Relaxed surfaces of La19Ni11O40 (P1)

Miller indices refer to the conventional cell with roughly a = 8.8 Å, b = 8.8 Å, c = 12.4 Å, alpha = 90.0°, beta = 90.0°, gamma = 89.7°. A slab's termination, or an adsorbate's site, needn't be the most stable one. Unless it was free, the lattice is the bulk crystal's, which may come from another functional.

A (110) slab (38 La, 22 Ni and 80 O atoms, net moment 8 μB), relaxed in r2SCAN+U with the first 41 atoms held:
140
Lattice="12.292 0 0 -0.1872 12.3967 0 0 0 26.5257" pbc="T T F"
La 12.001 6.308 11.611
La 2.285 1.298 11.755
La 7.211 3.823 11.792
La 3.507 4.892 11.788
La 8.371 7.424 11.806
La 4.657 8.73 11.787
La 0.969 9.929 11.8
La 9.58 11.19 11.839
La 5.9 12.323 11.776
La 10.973 2.344 11.86
O 3.518 10.897 12.245
O 8.653 0.981 12.333
O 4.621 2.736 12.282
O 1.297 3.532 12.262
O 9.395 5.259 12.311
O 6.019 6.047 12.286
O 2.149 7.696 12.254
O 10.998 8.614 12.313
O 6.922 10.093 12.28
O 12.279 0.237 12.487
O 12.17 5.99 14.039
O 5.846 0.195 14.09
O 2.452 0.955 14.082
O 10.723 2.871 14.121
O 7.286 3.498 14.106
O 3.39 5.224 14.085
O 8.25 7.664 14.146
O 4.734 8.472 14.113
O 0.864 10.25 14.128
O 9.407 10.797 14.122
Ni 0.561 12.237 14.295
La 8.517 1.305 14.635
La 4.827 2.438 14.573
La 0.966 3.804 14.559
La 9.632 4.993 14.6
La 5.891 6.289 14.61
La 2.257 7.397 14.56
La 10.765 8.848 14.64
La 7.147 9.874 14.615
La 3.45 11.174 14.568
O 0.506 1.966 16.178
O 5.565 6.236 7.848
O 2.976 11.226 7.839
O 8.137 1.453 7.939
O 5.002 2.476 7.885
O 9.523 4.583 7.924
O 2.3 7.415 7.897
O 7.735 9.711 7.877
O -0.012 12.075 7.885
O 0.82 4.059 7.963
O 10.703 9.101 8.013
La 3.947 4.618 8.196
Ni 1.264 5.865 8.171
La 6.133 0.303 8.349
La 2.273 0.854 8.264
La 7.437 3.695 8.338
La 8.771 7.669 8.325
La 4.629 8.368 8.294
La 0.889 9.874 8.267
La 9.622 11.152 8.346
La 11.022 2.943 8.38
O 5.354 10.781 9.705
Ni 12.22 0.029 9.943
O 10.455 0.884 9.867
O 0.721 1.826 9.909
O 3.007 3.338 9.919
O 7.827 5.811 9.88
O 3.052 9.188 9.931
Ni 7.141 9.933 9.921
O 5.548 4.309 9.984
O 1.499 5.731 10.023
Ni 5.941 6.224 10.021
O 6.28 8.15 10.036
Ni 3.438 11.12 9.957
O 7.9 11.755 9.986
O 4.033 0.659 10.059
Ni 8.531 1.265 10.08
Ni 4.779 2.484 10.12
Ni 1.097 3.756 10.067
Ni 9.637 5.026 10.093
O 3.987 6.691 10.133
O 10.26 6.891 10.087
Ni 2.243 7.484 10.081
O 0.519 8.313 10.064
Ni 10.871 8.752 10.138
O 11.293 10.656 10.244
O 1.544 11.624 10.175
O 6.592 1.726 10.278
O 8.934 3.184 10.252
O 8.958 9.221 10.3
O 11.452 4.167 10.384
O 2.861 3.094 16.071
O 5.307 4.264 16.146
O 0.346 8.128 16.134
O 2.782 9.295 16.116
O 7.671 5.638 16.155
O 10.222 6.818 16.202
O 5.169 10.589 16.19
O 7.621 11.738 16.171
O 1.501 11.895 16.231
Ni 5.987 0.037 16.331
O 10.186 0.724 16.259
Ni 2.307 1.292 16.264
Ni 10.905 2.56 16.285
Ni 7.199 3.731 16.322
Ni 3.5 4.968 16.336
Ni 12.112 6.242 16.279
Ni 0.94 9.995 16.276
Ni 9.525 11.2 16.347
O 4.12 0.727 16.414
O 1.692 5.679 16.431
Ni 8.371 7.477 16.402
Ni 4.663 8.695 16.388
O 6.702 1.834 16.46
O 9.094 3.278 16.497
O 11.601 4.367 16.477
O 4.197 6.784 16.542
O 6.55 8.21 16.587
O 9.044 9.302 16.627
O 11.373 10.56 16.589
La 12.134 0.226 17.76
La 4.819 2.63 18.039
La 1.245 3.63 18.027
La 2.25 7.673 18.002
La 11.016 8.645 18.041
La 7.129 10.249 18.047
La 3.5 11.11 18.044
La 8.677 1.341 18.091
La 9.835 5.159 18.054
La 6.2 6.103 18.051
O 2.061 1.473 18.375
O 10.924 2.239 18.445
O 3.471 4.464 18.445
O 1.065 9.625 18.409
O 6.847 3.892 18.48
O 11.863 6.505 18.465
O 8.421 6.926 18.52
O 4.239 9.004 18.492
O 9.12 11.553 18.51
O 5.683 12.084 18.468

A (110) slab (38 La, 22 Ni and 80 O atoms, net moment 10 μB), relaxed in r2SCAN+U with the first 41 atoms held:
140
Lattice="12.292 0 0 -0.1872 12.3967 0 0 0 26.5257" pbc="T T F"
La 12.001 6.308 10.468
La 2.285 1.298 10.612
La 7.211 3.823 10.649
La 3.507 4.892 10.645
La 4.657 8.73 10.644
La 5.9 12.323 10.633
La 10.973 2.344 10.717
La 8.371 7.424 10.663
La 0.969 9.929 10.657
La 9.58 11.19 10.696
O 4.621 2.736 11.139
O 1.297 3.532 11.119
O 6.019 6.047 11.143
O 2.149 7.696 11.111
O 6.922 10.093 11.137
O 3.518 10.897 11.102
O 8.653 0.981 11.19
O 9.395 5.259 11.168
O 10.998 8.614 11.17
O 12.279 0.237 11.344
O 5.846 0.195 12.947
O 2.452 0.955 12.939
O 3.39 5.224 12.942
O 12.17 5.99 12.896
O 10.723 2.871 12.978
O 7.286 3.498 12.963
O 8.25 7.664 13.003
O 4.734 8.472 12.97
O 0.864 10.25 12.985
O 9.407 10.797 12.979
Ni 0.561 12.237 13.152
La 4.827 2.438 13.43
La 0.966 3.804 13.416
La 2.257 7.397 13.417
La 3.45 11.174 13.425
La 8.517 1.305 13.492
La 9.632 4.993 13.457
La 5.891 6.289 13.467
La 10.765 8.848 13.497
La 7.147 9.874 13.472
O 0.506 1.966 15.035
O 0.074 12.021 6.645
O 4.941 2.375 6.713
O 6.085 6.469 6.719
O 2.281 6.885 6.739
O 7.269 9.514 6.743
O 3.47 11.674 6.681
O 8.495 1.793 6.755
O 1.056 4.04 6.788
O 9.304 4.788 6.79
O 10.573 9.094 6.762
La 3.319 4.811 7.049
La 0.603 9.767 7.01
La 5.766 0.231 7.115
La 2.176 0.997 7.07
La 10.684 2.939 7.139
La 7.138 3.679 7.123
La 8.398 7.278 7.126
La 5.003 8.498 7.088
La 9.298 10.978 7.143
Ni 0.586 5.888 7.477
O 0.302 7.686 8.531
O 2.407 9.366 8.585
O 7.353 11.886 8.618
O 0.093 1.938 8.715
O 2.786 2.809 8.682
O 5.004 4.469 8.735
O 5.111 10.209 8.7
Ni 11.96 12.353 8.662
O 10.202 0.216 8.756
Ni 8.491 1.26 8.808
O 11.566 4.664 8.817
Ni 2.234 7.466 8.754
Ni 10.782 8.684 8.835
Ni 3.371 11.123 8.781
Ni 4.736 2.503 8.894
Ni 1.023 3.669 8.866
Ni 9.593 5.015 8.932
O 7.648 5.366 8.863
Ni 5.889 6.199 8.892
O 9.898 6.964 8.911
O 4.112 7.142 8.921
Ni 7.068 9.918 8.875
O 6.694 2.135 9.028
O 1.853 5.555 9.043
O 6.711 7.97 8.997
O 11.701 10.409 8.98
O 1.624 12.037 8.999
O 4.421 0.524 9.065
O 9.018 9.584 9.09
O 9.354 3.043 9.157
O 2.853 3.101 14.927
O 5.307 4.252 15.006
O 7.661 5.645 15.012
O 0.337 8.134 14.989
O 2.781 9.286 14.973
O 5.16 10.595 15.048
O 7.619 11.725 15.025
O 10.18 0.731 15.12
Ni 2.309 1.295 15.12
Ni 10.908 2.565 15.145
Ni 12.115 6.245 15.141
O 10.221 6.807 15.057
Ni 0.942 9.997 15.135
O 1.514 11.894 15.091
Ni 5.99 0.039 15.186
Ni 7.203 3.733 15.176
Ni 3.505 4.97 15.197
Ni 4.666 8.697 15.248
Ni 9.527 11.203 15.201
O 4.126 0.739 15.274
O 6.722 1.83 15.321
O 11.617 4.366 15.337
O 1.702 5.696 15.293
Ni 8.373 7.48 15.26
O 9.103 3.295 15.358
O 4.219 6.78 15.407
O 6.559 8.232 15.449
O 11.378 10.573 15.442
O 9.06 9.3 15.484
La 12.139 0.229 16.618
La 4.829 2.631 16.899
La 1.252 3.63 16.886
La 9.844 5.164 16.916
La 6.207 6.104 16.913
La 2.254 7.678 16.861
La 11.02 8.655 16.899
La 7.134 10.254 16.907
La 3.504 11.119 16.902
La 8.683 1.35 16.953
O 2.062 1.47 17.232
O 10.928 2.244 17.304
O 6.854 3.892 17.34
O 3.475 4.461 17.304
O 11.866 6.512 17.322
O 1.059 9.628 17.266
O 5.684 12.09 17.326
O 8.425 6.928 17.379
O 4.236 9.01 17.351
O 9.123 11.557 17.368

A (110) slab (38 La, 22 Ni and 80 O atoms, net moment 10 μB), relaxed in r2SCAN+U with the first 50 atoms held:
140
Lattice="12.292 0 0 -0.1872 12.3967 0 0 0 26.5257" pbc="T T F"
O 8.425 6.928 6.646
O 10.928 2.244 6.721
O 6.854 3.892 6.684
O 3.475 4.461 6.72
O 11.866 6.512 6.703
O 4.236 9.01 6.674
O 9.123 11.557 6.657
O 5.684 12.09 6.699
O 2.062 1.47 6.793
O 1.059 9.628 6.759
La 8.683 1.35 7.071
La 4.829 2.631 7.126
La 1.252 3.63 7.139
La 9.844 5.164 7.109
La 6.207 6.104 7.112
La 11.02 8.655 7.125
La 7.134 10.254 7.117
La 3.504 11.119 7.123
La 2.254 7.678 7.163
La 12.139 0.229 7.407
O 9.06 9.3 8.541
O 4.219 6.78 8.618
O 6.559 8.232 8.576
O 11.378 10.573 8.583
O 6.722 1.83 8.703
O 9.103 3.295 8.667
O 11.617 4.366 8.687
O 1.702 5.696 8.731
Ni 5.99 0.039 8.838
O 4.126 0.739 8.751
Ni 7.203 3.733 8.848
Ni 3.505 4.97 8.828
Ni 8.373 7.48 8.765
Ni 4.666 8.697 8.777
Ni 9.527 11.203 8.824
O 10.18 0.731 8.905
Ni 2.309 1.295 8.905
Ni 10.908 2.565 8.88
Ni 12.115 6.245 8.883
Ni 0.942 9.997 8.89
O 1.514 11.894 8.933
O 0.506 1.966 8.99
O 5.307 4.252 9.018
O 7.661 5.645 9.013
O 10.221 6.807 8.968
O 0.337 8.134 9.036
O 5.16 10.595 8.977
O 7.619 11.725 8.999
O 2.853 3.101 9.097
O 2.781 9.286 9.052
La 8.476 1.28 10.527
La 5.828 6.311 10.53
La 10.743 8.835 10.525
La 4.828 2.424 10.589
La 0.941 3.827 10.608
La 9.623 4.977 10.563
La 2.218 7.408 10.613
La 7.116 9.862 10.552
La 3.449 11.166 10.611
Ni 0.592 12.217 10.88
O 7.348 3.483 11.044
O 8.251 7.724 10.997
O 4.792 8.494 11.03
O 0.934 10.255 11.049
O 9.396 10.762 10.99
O 5.901 0.251 11.082
O 2.475 0.951 11.107
O 10.755 2.91 11.052
O 3.405 5.287 11.059
O -0.026 6.029 11.11
O 12.167 0.123 12.645
O 8.595 0.901 12.858
O 4.593 2.764 12.908
O 9.544 5.322 12.868
O 5.898 6.035 12.883
O 2.139 7.767 12.947
O 10.999 8.593 12.886
O 6.833 10.101 12.938
O 1.041 3.417 12.959
O 3.446 10.872 12.959
La 9.794 11.223 13.24
La 11.061 2.262 13.303
La 8.326 7.5 13.345
La 2.404 1.33 13.436
La 7.258 3.798 13.356
La 3.601 4.995 13.372
La 4.664 8.79 13.399
La 1.096 9.987 13.41
La 6.047 12.368 13.425
La 11.973 6.338 13.471
O 9.41 3.063 14.804
O 9.04 9.661 14.845
O 4.489 0.545 14.933
O 1.875 5.558 14.932
O 6.724 2.183 14.989
Ni 9.614 5.054 15.029
O 6.711 8.001 15.015
O 1.652 12.104 15.024
Ni 4.753 2.536 15.135
Ni 1.008 3.673 15.14
O 7.657 5.372 15.06
Ni 5.904 6.22 15.128
O 9.864 7.012 15.067
O 4.121 7.164 15.115
Ni 10.791 8.705 15.115
O 11.747 10.412 15.054
O 10.224 0.222 15.227
Ni 8.525 1.297 15.243
Ni 7.085 9.958 15.152
O 2.789 2.816 15.331
O 5.01 4.497 15.29
O 11.583 4.745 15.269
Ni 2.236 7.484 15.263
Ni 3.394 11.171 15.308
O 0.091 1.934 15.4
O 0.303 7.703 15.447
O 5.118 10.222 15.376
Ni 11.979 12.346 15.409
O 2.423 9.394 15.5
O 7.351 11.932 15.513
Ni 0.569 5.892 16.491
La 9.328 10.986 16.828
La 5.756 0.311 16.947
La 10.68 3.028 16.882
La 7.121 3.782 16.894
La 8.493 7.298 16.912
La 5.076 8.501 16.947
La 2.1 1.043 16.992
La 3.296 4.827 16.963
La 0.587 9.678 17.037
O 1.083 4.032 17.233
O 9.281 4.894 17.213
O 10.541 9.038 17.224
O 8.536 1.912 17.256
O 4.963 2.468 17.31
O 6.144 6.444 17.279
O 2.221 6.903 17.269
O 7.32 9.501 17.269
O 3.474 11.786 17.36
O 0.077 11.962 17.398

A (110) slab with H added as an adsorbate (1 H, 38 La, 22 Ni and 80 O atoms, net moment 11 μB), relaxed in r2SCAN+U with the first 50 atoms held:
141
Lattice="12.292 0 0 -0.1872 12.3967 0 0 0 26.5257" pbc="T T F"
O 8.425 6.928 6.646
O 10.928 2.244 6.721
O 6.854 3.892 6.684
O 3.475 4.461 6.72
O 11.866 6.512 6.703
O 4.236 9.01 6.674
O 9.123 11.557 6.657
O 5.684 12.09 6.699
O 2.062 1.47 6.793
O 1.059 9.628 6.759
La 8.683 1.35 7.071
La 4.829 2.631 7.126
La 1.252 3.63 7.139
La 9.844 5.164 7.109
La 6.207 6.104 7.112
La 11.02 8.655 7.125
La 7.134 10.254 7.117
La 3.504 11.119 7.123
La 2.254 7.678 7.163
La 12.139 0.229 7.407
O 9.06 9.3 8.541
O 4.219 6.78 8.618
O 6.559 8.232 8.576
O 11.378 10.573 8.583
O 6.722 1.83 8.703
O 9.103 3.295 8.667
O 11.617 4.366 8.687
O 1.702 5.696 8.731
Ni 5.99 0.039 8.838
O 4.126 0.739 8.751
Ni 7.203 3.733 8.848
Ni 3.505 4.97 8.828
Ni 8.373 7.48 8.765
Ni 4.666 8.697 8.777
Ni 9.527 11.203 8.824
O 10.18 0.731 8.905
Ni 2.309 1.295 8.905
Ni 10.908 2.565 8.88
Ni 12.115 6.245 8.883
Ni 0.942 9.997 8.89
O 1.514 11.894 8.933
O 0.506 1.966 8.99
O 5.307 4.252 9.018
O 7.661 5.645 9.013
O 10.221 6.807 8.968
O 0.337 8.134 9.036
O 5.16 10.595 8.977
O 7.619 11.725 8.999
O 2.853 3.101 9.097
O 2.781 9.286 9.052
La 8.477 1.294 10.526
La 5.839 6.285 10.54
La 10.724 8.828 10.519
La 7.125 9.834 10.536
La 4.822 2.435 10.594
La 0.922 3.822 10.613
La 9.614 4.987 10.57
La 2.231 7.403 10.611
La 3.443 11.177 10.596
Ni 0.586 12.228 10.888
O 7.336 3.508 11.044
O 8.27 7.706 10.987
O 4.777 8.445 11.006
O 9.386 10.762 10.999
O 5.91 0.258 11.062
O 2.477 0.953 11.112
O 10.783 2.952 11.07
O 3.452 5.303 11.071
O -0.062 6.024 11.107
O 0.937 10.258 11.052
O 12.171 0.14 12.638
O 8.686 1.016 12.847
O 4.525 2.763 12.909
O 9.467 5.316 12.916
O 2.13 7.758 12.947
O 10.882 8.54 12.892
O 6.835 9.955 12.906
O 3.519 10.875 12.943
O 1.142 3.481 12.971
O 5.969 6.076 12.952
La 9.741 11.2 13.265
La 2.382 1.401 13.444
La 11.018 2.258 13.353
La 7.332 3.82 13.388
La 3.593 4.951 13.391
La 8.351 7.517 13.369
La 4.717 8.721 13.366
La 1.097 10.033 13.398
La 5.95 12.345 13.389
La 11.907 6.319 13.458
O 6.739 2.138 14.886
O 9.035 9.636 14.904
O 4.508 0.51 15.004
O 9.417 3.028 14.982
O 1.907 5.521 14.972
O 11.738 10.433 15.011
O 1.698 12.105 14.966
O 10.309 0.285 15.121
Ni 8.542 1.229 15.069
Ni 1.086 3.694 15.143
Ni 5.924 6.177 15.08
O 4.185 7.19 15.144
Ni 2.192 7.52 15.067
Ni 10.76 8.703 15.086
Ni 7.091 9.899 15.141
Ni 3.436 11.132 15.135
O 7.432 11.857 15.149
O 11.574 4.748 15.231
O 9.758 6.997 15.212
O 6.875 7.903 15.224
O 0.159 1.961 15.311
Ni 4.786 2.488 15.279
Ni 9.552 5.028 15.261
O 7.573 5.16 15.315
O 5.148 10.164 15.294
O 4.915 4.502 15.4
O 0.189 7.701 15.383
O 2.409 9.452 15.448
Ni 12.057 12.374 15.385
O 2.813 2.733 15.496
Ni 0.514 6.002 16.415
La 9.338 11.281 16.838
La 11.063 3.106 16.945
La 7.329 3.366 16.919
La 8.493 7.788 16.938
La 4.276 8.738 16.931
La 5.823 12.374 16.919
La 2.432 0.812 16.967
La 3.276 5.064 16.968
La 0.513 9.643 17.004
O 8.297 1.197 17.221
O 2.222 7.23 17.227
O 5.16 2.095 17.331
O 0.965 4.233 17.27
O 10.486 9.127 17.263
O 7.44 9.943 17.288
O 3.597 11.323 17.347
O 9.396 4.532 17.374
O 0.207 11.978 17.364
O 5.32 6.559 17.862
H 5.505 6.496 18.805

A (110) slab with H added as an adsorbate (1 H, 38 La, 22 Ni and 80 O atoms, net moment 9 μB), relaxed in r2SCAN+U with the first 50 atoms held:
141
Lattice="12.292 0 0 -0.1872 12.3967 0 0 0 26.5257" pbc="T T F"
O 8.425 6.928 6.646
O 10.928 2.244 6.721
O 6.854 3.892 6.684
O 3.475 4.461 6.72
O 11.866 6.512 6.703
O 4.236 9.01 6.674
O 9.123 11.557 6.657
O 5.684 12.09 6.699
O 2.062 1.47 6.793
O 1.059 9.628 6.759
La 8.683 1.35 7.071
La 4.829 2.631 7.126
La 1.252 3.63 7.139
La 9.844 5.164 7.109
La 6.207 6.104 7.112
La 11.02 8.655 7.125
La 7.134 10.254 7.117
La 3.504 11.119 7.123
La 2.254 7.678 7.163
La 12.139 0.229 7.407
O 9.06 9.3 8.541
O 4.219 6.78 8.618
O 6.559 8.232 8.576
O 11.378 10.573 8.583
O 6.722 1.83 8.703
O 9.103 3.295 8.667
O 11.617 4.366 8.687
O 1.702 5.696 8.731
Ni 5.99 0.039 8.838
O 4.126 0.739 8.751
Ni 7.203 3.733 8.848
Ni 3.505 4.97 8.828
Ni 8.373 7.48 8.765
Ni 4.666 8.697 8.777
Ni 9.527 11.203 8.824
O 10.18 0.731 8.905
Ni 2.309 1.295 8.905
Ni 10.908 2.565 8.88
Ni 12.115 6.245 8.883
Ni 0.942 9.997 8.89
O 1.514 11.894 8.933
O 0.506 1.966 8.99
O 5.307 4.252 9.018
O 7.661 5.645 9.013
O 10.221 6.807 8.968
O 0.337 8.134 9.036
O 5.16 10.595 8.977
O 7.619 11.725 8.999
O 2.853 3.101 9.097
O 2.781 9.286 9.052
La 8.481 1.293 10.533
La 5.84 6.3 10.504
La 10.715 8.819 10.519
La 7.125 9.836 10.542
La 4.824 2.437 10.594
La 0.931 3.829 10.618
La 9.606 4.978 10.574
La 2.236 7.406 10.609
La 3.454 11.166 10.605
Ni 0.601 12.23 10.898
O 7.347 3.488 11.043
O 8.285 7.717 10.99
O 4.769 8.477 11.011
O 9.382 10.762 11.001
O 5.911 0.253 11.068
O 2.493 0.956 11.124
O 10.776 2.95 11.077
O 3.41 5.296 11.069
O -0.063 6.031 11.107
O 0.959 10.259 11.062
O 12.182 0.145 12.64
O 5.965 6.042 12.814
O 8.685 0.991 12.851
O 4.555 2.805 12.914
O 9.451 5.313 12.922
O 10.893 8.54 12.887
O 6.832 9.925 12.921
O 1.12 3.471 12.976
O 2.211 7.752 12.96
O 3.546 10.865 12.953
La 9.741 11.19 13.264
La 2.393 1.426 13.446
La 11.014 2.259 13.36
La 7.26 3.856 13.376
La 3.65 5.007 13.386
La 11.898 6.312 13.445
La 8.311 7.486 13.372
La 4.722 8.7 13.375
La 1.111 10.031 13.399
La 5.96 12.335 13.391
O 6.745 2.15 14.893
O 9.026 9.616 14.906
O 4.521 0.519 15.006
O 9.406 3.038 15
O 1.915 5.531 14.958
O 11.741 10.434 15
O 1.715 12.108 14.954
O 10.318 0.288 15.111
Ni 8.545 1.233 15.064
Ni 1.099 3.704 15.138
Ni 2.211 7.518 15.071
Ni 10.761 8.703 15.055
Ni 3.457 11.133 15.125
O 7.445 11.845 15.147
O 11.569 4.749 15.221
Ni 9.542 5.038 15.248
O 9.76 6.997 15.198
O 4.235 7.136 15.223
Ni 7.092 9.88 15.167
O 0.175 1.966 15.327
Ni 4.805 2.502 15.306
O 7.536 5.194 15.327
Ni 5.925 6.19 15.33
O 0.196 7.716 15.333
O 6.859 7.85 15.275
O 5.159 10.149 15.312
O 4.962 4.546 15.449
O 2.444 9.445 15.435
Ni 12.069 12.375 15.375
O 2.835 2.755 15.509
Ni 0.505 6.029 16.396
La 9.358 11.289 16.832
La 11.073 3.135 16.944
La 7.345 3.364 16.918
La 5.844 12.37 16.92
La 2.443 0.806 16.957
La 3.261 5.109 16.986
La 8.541 7.789 16.952
La 4.247 8.77 16.97
La 0.518 9.614 16.996
O 8.313 1.191 17.22
O 2.135 7.276 17.199
O 5.183 2.081 17.336
O 0.954 4.269 17.269
O 10.505 9.118 17.258
O 7.469 9.95 17.291
O 3.607 11.313 17.35
O 0.223 11.963 17.35
O 9.398 4.572 17.366
O 5.043 6.6 18.094
H 5.202 6.567 19.041

A (110) slab with H added as an adsorbate (1 H, 38 La, 22 Ni and 80 O atoms, net moment 11 μB), relaxed in r2SCAN+U with the first 50 atoms held:
141
Lattice="12.292 0 0 -0.1872 12.3967 0 0 0 26.5257" pbc="T T F"
O 8.425 6.928 6.646
O 10.928 2.244 6.721
O 6.854 3.892 6.684
O 3.475 4.461 6.72
O 11.866 6.512 6.703
O 4.236 9.01 6.674
O 9.123 11.557 6.657
O 5.684 12.09 6.699
O 2.062 1.47 6.793
O 1.059 9.628 6.759
La 8.683 1.35 7.071
La 4.829 2.631 7.126
La 1.252 3.63 7.139
La 9.844 5.164 7.109
La 6.207 6.104 7.112
La 11.02 8.655 7.125
La 7.134 10.254 7.117
La 3.504 11.119 7.123
La 2.254 7.678 7.163
La 12.139 0.229 7.407
O 9.06 9.3 8.541
O 4.219 6.78 8.618
O 6.559 8.232 8.576
O 11.378 10.573 8.583
O 6.722 1.83 8.703
O 9.103 3.295 8.667
O 11.617 4.366 8.687
O 1.702 5.696 8.731
Ni 5.99 0.039 8.838
O 4.126 0.739 8.751
Ni 7.203 3.733 8.848
Ni 3.505 4.97 8.828
Ni 8.373 7.48 8.765
Ni 4.666 8.697 8.777
Ni 9.527 11.203 8.824
O 10.18 0.731 8.905
Ni 2.309 1.295 8.905
Ni 10.908 2.565 8.88
Ni 12.115 6.245 8.883
Ni 0.942 9.997 8.89
O 1.514 11.894 8.933
O 0.506 1.966 8.99
O 5.307 4.252 9.018
O 7.661 5.645 9.013
O 10.221 6.807 8.968
O 0.337 8.134 9.036
O 5.16 10.595 8.977
O 7.619 11.725 8.999
O 2.853 3.101 9.097
O 2.781 9.286 9.052
La 8.477 1.278 10.525
La 5.837 6.317 10.534
La 10.726 8.828 10.519
La 7.12 9.862 10.548
La 4.835 2.429 10.591
La 0.943 3.813 10.618
La 9.633 4.976 10.563
La 2.2 7.406 10.617
La 3.449 11.174 10.598
Ni 0.595 12.208 10.901
O 7.344 3.464 11.034
O 8.256 7.748 10.993
O 4.791 8.509 11.043
O 0.932 10.25 11.043
O 9.39 10.765 10.976
O 5.9 0.246 11.085
O 2.466 0.949 11.099
O 10.762 2.908 11.059
O 3.423 5.315 11.073
O -0.047 6.018 11.108
O 12.181 0.087 12.689
O 8.564 0.882 12.853
O 4.597 2.727 12.915
O 9.501 5.322 12.868
O 6.029 6.02 12.868
O 10.922 8.583 12.899
O 3.436 10.897 12.948
O 1.102 3.365 12.951
O 1.959 7.71 12.96
O 6.87 10.091 12.984
La 9.775 11.168 13.241
La 11.068 2.257 13.315
La 7.275 3.805 13.347
La 6.265 0.033 13.426
La 2.458 1.309 13.433
La 3.607 5.027 13.396
La 8.322 7.481 13.36
La 4.682 8.869 13.404
La 1.099 10.007 13.412
La 11.995 6.408 13.47
O 9.41 3.04 14.797
O 4.209 7.154 14.872
O 4.536 0.51 14.955
O 6.732 2.182 14.986
Ni 9.621 5.03 15.005
O 1.925 5.465 15.021
O 9.035 9.729 14.969
O 11.728 10.396 15.032
O 10.225 0.248 15.128
Ni 1.036 3.628 15.11
O 7.68 5.318 15.111
Ni 5.946 6.195 15.117
O 9.828 6.997 15.102
Ni 7.075 9.99 15.098
O 1.65 12.132 15.053
Ni 4.756 2.505 15.156
O 11.585 4.694 15.151
O 6.852 8.005 15.195
Ni 10.764 8.685 15.208
Ni 8.516 1.282 15.255
O 4.997 4.466 15.262
Ni 2.271 7.46 15.261
Ni 11.981 12.349 15.28
O 0.071 1.924 15.41
O 2.787 2.715 15.408
Ni 3.394 11.159 15.352
O 2.366 9.442 15.461
O 5.123 10.152 15.482
O 0.243 7.61 15.629
O 7.326 11.918 15.592
Ni 0.449 5.789 16.403
La 9.569 11.126 16.837
La 10.681 3.007 16.886
La 7.107 3.742 16.9
La 8.459 7.181 16.929
La 4.839 8.249 16.942
La 5.697 0.256 16.975
La 1.981 1.04 17.002
La 3.329 4.747 16.987
La 0.619 9.687 17.016
O 9.319 4.885 17.227
O 8.602 1.871 17.264
O 4.994 2.471 17.332
O 1.006 4.061 17.252
O 6.113 6.269 17.283
O 2.837 7.019 17.294
O 10.596 9.116 17.283
O -0.18 11.966 17.326
O 3.36 11.814 17.396
O 7.261 9.405 17.797
H 7.333 9.49 18.754
